Relaxed surfaces of NdRuSi (P4/nmm)

Miller indices refer to the conventional cell with roughly a = 4.2 Å, c = 6.8 Å. A slab's termination, or an adsorbate's site, needn't be the most stable one. Unless it was free, the lattice is the bulk crystal's, which may come from another functional.

A (001) slab (4 Nd, 4 Ru and 4 Si atoms), relaxed in r2SCAN+rVV10:
12
Lattice="4.2084 0 0 0 4.2084 0 0 0 26.8265" pbc="T T F"
Nd 3.156 3.156 7.822
Si 1.052 1.052 8.803
Ru 3.156 1.052 9.985
Ru 1.052 3.156 9.985
Si 3.156 3.156 11.176
Nd 1.052 1.052 12.226
Nd 3.156 3.156 14.601
Si 1.052 1.052 15.651
Ru 3.156 1.052 16.841
Ru 1.052 3.156 16.841
Si 3.156 3.156 18.024
Nd 1.052 1.052 19.004

A (110) slab (20 Nd, 20 Ru and 20 Si atoms), relaxed in r2SCAN+rVV10:
60
Lattice="5.9516 0 0 0 13.7764 0 0 0 30.3991" pbc="T T F"
Ru 1.488 0 7.992
Ru 4.464 0 7.992
Nd 0 2.091 9.114
Nd 2.976 11.685 9.114
Nd 2.976 4.814 9.198
Nd 0 8.963 9.198
Si 2.976 1.226 9.339
Si 0 12.55 9.339
Si 0 5.529 9.384
Si 2.976 8.247 9.384
Ru 1.488 6.888 10.636
Ru 4.464 6.888 10.636
Ru 1.488 0 10.808
Ru 4.464 0 10.808
Si 2.976 5.661 12.175
Si 0 8.116 12.175
Si 0 1.193 12.285
Nd 2.976 2.206 12.278
Nd 0 4.604 12.27
Nd 2.976 9.172 12.27
Nd 0 11.57 12.278
Si 2.976 12.584 12.285
Ru 1.488 6.888 13.616
Ru 4.464 6.888 13.616
Ru 1.488 0 13.78
Ru 4.464 0 13.78
Si 0 5.709 15.13
Si 2.976 8.068 15.13
Nd 0 2.208 15.241
Nd 2.976 4.68 15.158
Nd 0 9.096 15.158
Nd 2.976 11.569 15.241
Si 2.976 1.179 15.269
Si 0 12.597 15.269
Ru 1.488 6.888 16.619
Ru 4.464 6.888 16.619
Ru 1.488 0 16.783
Ru 4.464 0 16.783
Nd 2.976 2.284 18.129
Nd 0 4.682 18.121
Si 2.976 5.695 18.115
Si 0 8.081 18.115
Nd 2.976 9.095 18.121
Nd 0 11.492 18.129
Si 0 1.227 18.225
Si 2.976 12.549 18.225
Ru 1.488 6.888 19.591
Ru 4.464 6.888 19.591
Ru 1.488 0 19.763
Ru 4.464 0 19.763
Si 2.976 1.359 21.015
Si 0 12.418 21.015
Si 0 5.662 21.06
Si 2.976 8.114 21.06
Nd 0 2.074 21.201
Nd 2.976 11.702 21.201
Nd 2.976 4.797 21.285
Nd 0 8.98 21.285
Ru 1.488 6.888 22.407
Ru 4.464 6.888 22.407

A (100) slab (8 Nd, 8 Ru and 8 Si atoms), relaxed in r2SCAN+rVV10:
24
Lattice="4.2084 0 0 0 6.8882 0 0 0 30.2495" pbc="T T F"
Nd 3.156 4.985 7.576
Si 3.156 1.154 7.77
Ru 1.052 0.029 7.862
Nd 1.052 2.217 9.832
Si 1.052 5.639 9.874
Ru 3.156 6.823 9.893
Si 3.156 1.175 11.961
Nd 3.156 4.643 11.988
Ru 1.052 6.859 11.962
Nd 1.052 2.196 14.051
Si 1.052 5.693 14.08
Ru 3.156 6.879 14.07
Ru 1.052 0.009 16.179
Si 3.156 1.196 16.169
Nd 3.156 4.692 16.198
Ru 3.156 0.029 18.288
Nd 1.052 2.245 18.262
Si 1.052 5.713 18.289
Ru 1.052 0.065 20.356
Si 3.156 1.249 20.376
Nd 3.156 4.672 20.418
Ru 3.156 6.859 22.388
Si 1.052 5.735 22.48
Nd 1.052 1.903 22.673

A (103) slab (12 Nd, 12 Ru and 12 Si atoms), relaxed in r2SCAN+rVV10:
36
Lattice="4.2084 0 0 0 14.3821 0 0 0 28.696" pbc="T T F"
Si 3.156 0.108 8.007
Nd 1.052 12.171 8.101
Ru 1.052 0.477 9.079
Si 3.156 10.679 9.912
Nd 1.052 8.377 10.018
Ru 3.156 13.11 10.056
Nd 3.156 1.821 10.366
Ru 1.052 11.21 10.955
Si 1.052 13.608 11.067
Nd 1.052 4.72 11.9
Si 3.156 7.005 11.893
Ru 3.156 9.388 11.954
Ru 1.052 7.537 12.936
Nd 3.156 12.283 12.906
Si 1.052 9.919 13.003
Nd 1.052 1.021 13.706
Si 3.156 3.295 13.724
Ru 3.156 5.683 13.888
Ru 1.052 3.819 14.808
Si 1.052 6.206 14.972
Nd 3.156 8.48 14.99
Si 3.156 13.965 15.693
Ru 3.156 1.965 15.76
Nd 1.052 11.601 15.79
Ru 1.052 0.114 16.742
Si 1.052 2.497 16.803
Nd 3.156 4.782 16.796
Si 3.156 10.276 17.628
Ru 3.156 12.674 17.741
Nd 1.052 7.68 18.33
Ru 1.052 10.774 18.64
Nd 3.156 1.125 18.678
Si 1.052 13.205 18.784
Ru 3.156 9.025 19.617
Nd 3.156 11.713 20.595
Si 1.052 9.394 20.689

A (113) slab (12 Nd, 12 Ru and 12 Si atoms), relaxed in r2SCAN+rVV10:
36
Lattice="5.9516 0 0 2.9758 11.2759 0 0 0 26.2895" pbc="T T F"
Nd 5.952 2.175 7.831
Si 2.976 2.397 8.668
Ru 1.566 4.311 8.825
Ru 4.386 4.311 8.825
Si 2.976 6.224 8.78
Nd 5.952 6.69 9.145
Nd 5.952 10.688 9.638
Ru 1.492 1.853 10.466
Ru 4.459 1.853 10.466
Si 2.976 11.261 10.464
Si 5.951 3.786 10.577
Nd 2.976 4.375 11.331
Nd 2.976 8.25 11.266
Si 5.952 8.852 12.17
Si 2.976 1.37 12.347
Ru 4.468 10.755 12.263
Ru 7.435 10.755 12.263
Nd 5.951 2.002 13.131
Nd 5.952 5.909 13.158
Si 2.976 6.541 13.943
Ru 4.459 8.432 14.027
Ru 7.444 8.432 14.027
Si 2.976 10.336 14.12
Nd 2.976 3.536 14.959
Nd 5.952 10.938 15.023
Si 5.952 4.125 15.713
Ru 4.46 6.058 15.823
Ru 7.444 6.059 15.823
Si 5.952 7.926 15.825
Nd 2.976 8.499 16.652
Nd 5.952 1.221 17.145
Si 2.976 1.687 17.51
Ru 1.566 3.6 17.465
Ru 4.385 3.6 17.464
Si 2.976 5.514 17.621
Nd 5.952 5.737 18.459

A (112) slab (10 Nd, 10 Ru and 10 Si atoms), relaxed in r2SCAN+rVV10:
30
Lattice="5.9516 0 0 0 9.1033 0 0 0 25.2219" pbc="T T F"
Nd 2.976 5.11 7.751
Si 0 0.159 7.933
Nd 2.976 0.728 8.196
Ru 1.413 7.389 8.35
Ru 4.539 7.389 8.35
Si 0 5.493 8.581
Nd 0 2.631 9.956
Si 2.976 7.164 10.163
Ru 1.495 5.236 10.406
Ru 4.457 5.236 10.406
Si 2.976 3.345 10.692
Nd 0 7.896 10.783
Nd 2.976 0.635 12.233
Si 0 5.112 12.312
Ru 1.496 3.267 12.611
Ru 4.456 3.267 12.611
Si 0 1.422 12.91
Nd 2.976 5.898 12.988
Nd 0 7.741 14.439
Si 2.976 3.188 14.53
Ru 1.495 1.297 14.816
Ru 4.457 1.297 14.816
Si 2.976 8.472 15.059
Nd 0 3.902 15.266
Si 0 1.04 16.641
Ru 1.413 8.247 16.872
Ru 4.539 8.247 16.872
Nd 2.976 5.805 17.026
Si 0 6.374 17.289
Nd 2.976 1.423 17.471

A (102) slab (10 Nd, 10 Ru and 10 Si atoms), relaxed in r2SCAN+rVV10:
30
Lattice="4.2084 0 0 0 10.8762 0 0 0 29.3566" pbc="T T F"
Si 3.156 1.38 7.964
Nd 1.052 10.009 8.476
Ru 1.052 1.95 8.952
Nd 3.156 3.51 9.944
Ru 3.156 0.425 10.245
Si 3.156 8.899 10.551
Nd 1.052 6.662 11.024
Si 1.052 1.102 11.146
Ru 1.052 9.6 11.477
Ru 3.156 7.966 12.778
Si 3.156 5.594 13.089
Nd 3.156 0.095 13.2
Nd 1.052 3.334 13.441
Si 1.052 8.665 13.726
Ru 1.052 6.304 14.053
Ru 3.156 4.633 15.303
Si 3.156 2.272 15.631
Nd 3.156 7.602 15.915
Nd 1.052 10.841 16.156
Si 1.052 5.343 16.267
Ru 1.052 2.97 16.579
Ru 3.156 1.336 17.88
Si 3.156 9.834 18.21
Nd 3.156 4.274 18.333
Si 1.052 2.038 18.806
Ru 1.052 10.511 19.112
Nd 1.052 7.427 19.413
Ru 3.156 8.987 20.404
Nd 3.156 0.927 20.88
Si 1.052 9.556 21.393

A (101) slab (8 Nd, 8 Ru and 8 Si atoms), relaxed in r2SCAN+rVV10:
24
Lattice="4.2084 0 0 0 8.0721 0 0 0 29.3306" pbc="T T F"
Si 3.156 3.719 7.919
Ru 1.052 4.536 8.707
Nd 1.052 1.707 9.039
Nd 3.156 6.317 9.223
Ru 3.156 3.425 10.378
Si 1.052 4.345 11.056
Si 3.156 1.191 11.354
Ru 1.052 2.155 12.049
Nd 1.052 7.231 12.478
Nd 3.156 3.988 13.28
Ru 3.156 0.972 13.778
Si 1.052 1.939 14.46
Si 3.156 6.918 14.871
Ru 1.052 7.885 15.552
Nd 1.052 4.87 16.05
Nd 3.156 1.626 16.853
Ru 3.156 6.702 17.281
Si 1.052 7.666 17.977
Si 3.156 4.513 18.274
Ru 1.052 5.433 18.953
Nd 1.052 2.54 20.107
Nd 3.156 7.15 20.292
Ru 3.156 4.322 20.624
Si 1.052 5.139 21.411

A (302) slab (16 Nd, 16 Ru and 16 Si atoms), relaxed in r2SCAN+rVV10 with the first 18 atoms held:
48
Lattice="4.2084 0 0 0 22.313 0 0 0 26.162" pbc="T T F"
Ru 3.156 18.741 11.457
Nd 3.156 13.614 11.641
Si 3.156 2.499 11.658
Nd 1.052 8.728 11.923
Si 1.052 19.844 11.906
Ru 1.052 3.601 12.107
Ru 3.156 10.774 12.756
Nd 3.156 5.647 12.94
Si 3.156 16.845 12.957
Nd 1.052 0.762 13.222
Si 1.052 11.877 13.205
Ru 1.052 17.947 13.406
Ru 3.156 2.807 14.055
Nd 3.156 19.993 14.239
Si 3.156 8.878 14.256
Si 1.052 3.91 14.504
Nd 1.052 15.108 14.521
Ru 1.052 9.981 14.705
Si 3.156 4.532 7.751
Nd 1.052 11.05 7.917
Ru 1.052 5.406 8.388
Nd 3.156 7.278 8.871
Ru 3.156 12.474 9.039
Si 3.156 18.657 9.033
Nd 1.052 2.636 9.229
Si 1.052 13.573 9.399
Ru 1.052 19.582 9.58
Ru 3.156 4.5 10.212
Nd 3.156 21.457 10.157
Si 3.156 10.454 10.346
Nd 1.052 16.735 10.485
Si 1.052 5.595 10.731
Ru 1.052 11.52 10.817
Ru 3.156 17.202 15.345
Si 3.156 0.814 15.431
Nd 3.156 11.987 15.677
Si 1.052 18.268 15.816
Ru 1.052 1.909 15.95
Nd 1.052 7.265 16.005
Ru 3.156 9.14 16.582
Si 3.156 15.149 16.763
Nd 3.156 3.773 16.933
Si 1.052 10.065 17.129
Ru 1.052 16.248 17.123
Nd 1.052 21.444 17.291
Ru 3.156 1.003 17.774
Nd 3.156 17.672 18.245
Si 1.052 1.876 18.411

A (301) slab (16 Nd, 16 Ru and 16 Si atoms), relaxed in r2SCAN+rVV10:
48
Lattice="4.2084 0 0 0 21.0888 0 0 0 26.7112" pbc="T T F"
Nd 1.052 5.516 7.582
Si 3.156 19.66 8.408
Ru 3.156 7.096 8.493
Si 1.052 8.23 8.717
Ru 1.052 20.662 8.802
Nd 3.156 1.504 8.953
Nd 1.052 11.618 9.213
Si 3.156 5.218 10.007
Ru 3.156 13.451 9.954
Si 1.052 14.543 10.024
Nd 1.052 17.906 10.144
Ru 1.052 6.35 10.36
Ru 3.156 20.157 10.759
Nd 3.156 8.547 10.946
Si 1.052 0.215 11.07
Nd 1.052 3.608 11.678
Si 3.156 11.79 11.655
Ru 1.052 12.928 11.928
Ru 3.156 5.784 12.349
Nd 3.156 15.083 12.26
Si 3.156 18.433 12.46
Si 1.052 6.923 12.708
Ru 1.052 19.567 12.743
Nd 3.156 0.687 13.275
Nd 1.052 10.293 13.436
Si 3.156 4.057 14.003
Ru 3.156 12.501 13.968
Si 1.052 13.636 14.251
Ru 1.052 5.196 14.362
Nd 1.052 16.985 14.451
Ru 3.156 19.141 14.783
Nd 3.156 7.372 15.033
Si 1.052 20.278 15.056
Si 3.156 10.765 15.641
Nd 1.052 2.433 15.766
Ru 1.052 11.912 15.952
Ru 3.156 4.63 16.351
Nd 3.156 14.162 16.568
Si 1.052 5.762 16.704
Si 3.156 17.525 16.687
Ru 1.052 18.618 16.757
Nd 3.156 20.451 17.498
Nd 1.052 9.476 17.758
Ru 3.156 11.407 17.909
Si 3.156 2.75 17.994
Ru 1.052 3.884 18.218
Si 1.052 12.409 18.304
Nd 3.156 5.464 19.129
